Relaxed structures: I4/mmm In(110) on C2/m Y2Si2O7(110)

7 cells of In(110) on 3 of Y2Si2O7(110), with [1-10] along [001]; the film is strained by +2.2% and +0.4% in the plane and −2.3% along its normal. The learned potential PET-MAD placed the film on the substrate, for up to three pairs of terminations. DFT then relaxed up to 6 Å on each side of the interface, with the rest of the substrate held and the rest of the film rigid, and the same atoms of each slab alone.

The strained slab of I4/mmm In(110) alone (In35), relaxed in r2SCAN+rVV10:
35
Lattice="4.7177 0 0 -2.0977 16.8168 0 0 0 22.4" pbc="T T F"
In 0.935 0.836 6.614
In 3.331 3.239 6.614
In 1.009 5.641 6.614
In 3.405 8.044 6.614
In 1.084 10.446 6.614
In -1.238 12.848 6.614
In 1.159 15.251 6.614
In 3.294 0.834 8.918
In 0.972 3.236 8.918
In 3.368 5.639 8.918
In 1.047 8.041 8.918
In -1.275 10.443 8.918
In 1.121 12.846 8.918
In -1.2 15.248 8.918
In 0.936 0.835 11.2
In 3.332 3.237 11.2
In 1.01 5.64 11.2
In 3.407 8.042 11.2
In 1.085 10.444 11.2
In -1.236 12.847 11.2
In 1.16 15.249 11.2
In 3.295 0.829 13.482
In 0.973 3.231 13.482
In 3.369 5.634 13.482
In 1.048 8.036 13.482
In -1.274 10.438 13.482
In 1.122 12.841 13.482
In -1.199 15.243 13.482
In 0.936 0.834 15.786
In 3.332 3.236 15.786
In 1.011 5.639 15.786
In 3.407 8.041 15.786
In 1.085 10.443 15.786
In -1.236 12.846 15.786
In 1.16 15.248 15.786
